Relaxed structures: CuIn3Sb2Te2

In CuIn3Sb2Te2, every Te atom was replaced by S or Se. Each began in the structure of CuIn3Sb2Te2, and the atoms and the lattice relaxed within its symmetry.

CuIn3Sb2Te2 (P-4m2), relaxed in PBEsol (VASP):
{"group": "P-4m2", "cell": {"a": 4.519, "c": 12.589}, "sites": [["Cu", "1a", 0, 0, 0], ["In", "1d", 0, 0, 0.5], ["In", "2f", 0.5, 0.5, 0.2365], ["Sb", "2g", 0, 0.5, 0.3679], ["Te", "2g", 0, 0.5, 0.9001]]}

CuIn3Sb2Te2 (P-4m2), relaxed in SG4 (VASP):
{"group": "P-4m2", "cell": {"a": 4.516, "c": 12.56}, "sites": [["Cu", "1a", 0, 0, 0], ["In", "1d", 0, 0, 0.5], ["In", "2f", 0.5, 0.5, 0.2361], ["Sb", "2g", 0, 0.5, 0.3677], ["Te", "2g", 0, 0.5, 0.9006]]}

CuIn3Sb2S2 (P-4m2), relaxed in PBEsol (VASP):
{"group": "P-4m2", "cell": {"a": 4.36, "c": 11.402}, "sites": [["Cu", "1a", 0, 0, 0], ["In", "1d", 0, 0, 0.5], ["In", "2f", 0.5, 0.5, 0.1998], ["S", "2g", 0, 0.5, 0.9196], ["Sb", "2g", 0, 0.5, 0.3498]]}

CuIn3Sb2S2 (P-4m2), relaxed in SG4 (VASP):
{"group": "P-4m2", "cell": {"a": 4.37, "c": 11.282}, "sites": [["Cu", "1a", 0, 0, 0], ["In", "1d", 0, 0, 0.5], ["In", "2f", 0.5, 0.5, 0.1976], ["S", "2g", 0, 0.5, 0.9216], ["Sb", "2g", 0, 0.5, 0.3487]]}

CuIn3Sb2Se2 (P-4m2), relaxed in PBEsol (VASP):
{"group": "P-4m2", "cell": {"a": 4.426, "c": 11.889}, "sites": [["Cu", "1a", 0, 0, 0], ["In", "1d", 0, 0, 0.5], ["In", "2f", 0.5, 0.5, 0.2157], ["Sb", "2g", 0, 0.5, 0.3576], ["Se", "2g", 0, 0.5, 0.911]]}

CuIn3Sb2Se2 (P-4m2), relaxed in SG4 (VASP):
{"group": "P-4m2", "cell": {"a": 4.431, "c": 11.804}, "sites": [["Cu", "1a", 0, 0, 0], ["In", "1d", 0, 0, 0.5], ["In", "2f", 0.5, 0.5, 0.2145], ["Sb", "2g", 0, 0.5, 0.357], ["Se", "2g", 0, 0.5, 0.9122]]}

CuIn3Sb2Se2 (P-4m2), held on the lattice of CuIn3Sb2Te2, relaxed in r2SCAN (VASP):
{"group": "P-4m2", "cell": {"a": 4.547, "c": 12.683}, "sites": [["Cu", "1a", 0, 0, 0], ["In", "1d", 0, 0, 0.5], ["In", "2f", 0.5, 0.5, 0.2206], ["Sb", "2g", 0, 0.5, 0.36], ["Se", "2g", 0, 0.5, 0.9033]]}

CuIn3Sb2Se2 (P-4m2), held on the lattice of CuIn3Sb2Te2, relaxed in PBEsol (VASP):
{"group": "P-4m2", "cell": {"a": 4.519, "c": 12.589}, "sites": [["Cu", "1a", 0, 0, 0], ["In", "1d", 0, 0, 0.5], ["In", "2f", 0.5, 0.5, 0.219], ["Sb", "2g", 0, 0.5, 0.3594], ["Se", "2g", 0, 0.5, 0.9067]]}

CuIn3Sb2Se2 (P-4m2), held on the lattice of CuIn3Sb2Te2, relaxed in SG4 (VASP):
{"group": "P-4m2", "cell": {"a": 4.516, "c": 12.561}, "sites": [["Cu", "1a", 0, 0, 0], ["In", "1d", 0, 0, 0.5], ["In", "2f", 0.5, 0.5, 0.2185], ["Sb", "2g", 0, 0.5, 0.3592], ["Se", "2g", 0, 0.5, 0.907]]}
